Relaxed structures from a DFT study of the reaction Ga(CH3)3(g) → Ga(CH3)2* + CH3* (dissociative adsorption; Ga(CH3)2 goes to the N atom and CH3 to the In atom) at two bonded surface atoms (bare In and bare N) on clean InN(10-10)

They can include metastable forms and reference structures, such as a clean host or a free molecule. Learned potentials proposed many of the starting structures, and made any amorphous part.

A slab (C3GaH25In48N48), relaxed in r2SCAN+rVV10 with the first 48 atoms held:
125
Lattice="14.1508 0 0 0 11.4112 0 0 0 27.5" pbc="T T F"
H 0 5.147 6
H 3.538 5.147 6
H 7.075 5.147 6
H 10.613 5.147 6
H 0 10.852 6
H 3.538 10.852 6
H 7.075 10.852 6
H 10.613 10.852 6
H 0 2.487 6.701
H 3.538 2.487 6.701
H 7.075 2.487 6.701
H 10.613 2.487 6.701
H 0 8.193 6.701
H 3.538 8.193 6.701
H 7.075 8.193 6.701
H 10.613 8.193 6.701
In 0 0 7.658
In 3.538 0 7.658
In 7.075 0 7.658
In 10.613 0 7.658
N 0 2.165 7.658
N 3.538 2.165 7.658
N 7.075 2.165 7.658
N 10.613 2.165 7.658
In 0 5.706 7.658
In 3.538 5.706 7.658
In 7.075 5.706 7.658
In 10.613 5.706 7.658
N 0 7.87 7.658
N 3.538 7.87 7.658
N 7.075 7.87 7.658
N 10.613 7.87 7.658
In 1.769 2.853 8.68
In 5.307 2.853 8.68
In 8.844 2.853 8.68
In 12.382 2.853 8.68
N 1.769 5.018 8.68
N 5.307 5.018 8.68
N 8.844 5.018 8.68
N 12.382 5.018 8.68
In 1.769 8.558 8.68
In 5.307 8.558 8.68
In 8.844 8.558 8.68
In 12.382 8.558 8.68
N 1.769 10.723 8.68
N 5.307 10.723 8.68
N 8.844 10.723 8.68
N 12.382 10.723 8.68
N 1.764 2.128 10.701
N 5.307 2.131 10.706
N 8.849 2.128 10.701
N 12.382 2.133 10.708
In 1.772 5.66 10.737
In 5.307 5.662 10.726
In 8.841 5.66 10.737
In 12.382 5.657 10.732
N 1.779 7.839 10.708
N 5.307 7.836 10.701
N 8.834 7.839 10.709
N 12.382 7.837 10.702
In 1.768 11.358 10.736
In 5.307 11.36 10.735
In 8.845 11.358 10.736
In 12.382 11.364 10.737
In 0.002 2.844 11.706
In 3.53 2.838 11.691
In 7.083 2.838 11.692
In 10.611 2.844 11.706
In 0.002 8.556 11.693
In 3.552 8.552 11.718
In 7.062 8.552 11.718
In 10.611 8.556 11.693
N 0.001 4.997 11.755
N 3.549 4.993 11.768
N 7.064 4.993 11.767
N 10.612 4.997 11.755
N -0.001 10.709 11.767
N 3.538 10.705 11.761
N 7.076 10.705 11.76
N 10.614 10.709 11.767
N 0.011 2.121 13.795
N 3.509 2.105 13.772
N 7.104 2.104 13.772
N 10.602 2.121 13.795
N 3.57 7.829 13.796
N 7.043 7.829 13.796
N 10.621 7.825 13.773
N 14.143 7.825 13.773
In 3.534 5.676 13.854
In 7.08 5.676 13.854
In 10.624 5.672 13.864
In 14.14 5.672 13.864
In 0.006 11.373 13.887
In 3.534 11.351 13.876
In 7.08 11.351 13.876
In 10.607 11.373 13.887
In 5.307 2.881 14.522
In 1.773 8.683 14.541
In 8.84 8.683 14.541
In 12.382 8.718 14.545
In 1.77 3.016 14.583
In 8.843 3.016 14.582
In 12.382 2.994 14.553
In 5.307 8.71 14.705
N 5.307 4.94 14.816
N 1.766 5.046 14.792
N 8.847 5.046 14.792
N 12.382 5.016 14.815
N 1.768 10.704 14.818
N 8.845 10.703 14.818
N 12.382 10.737 14.824
N 5.307 10.761 14.834
H 4.383 7.345 16.46
H 6.222 7.35 16.464
Ga 5.307 5.036 16.852
H 3.668 3.028 17.039
H 6.959 3.038 17.035
C 5.302 7.062 16.996
H 2.745 4.544 17.1
H 7.872 4.559 17.108
C 3.663 4.058 17.433
C 6.955 4.066 17.435
H 5.299 7.564 17.962
H 3.636 3.953 18.521
H 6.977 3.955 18.522
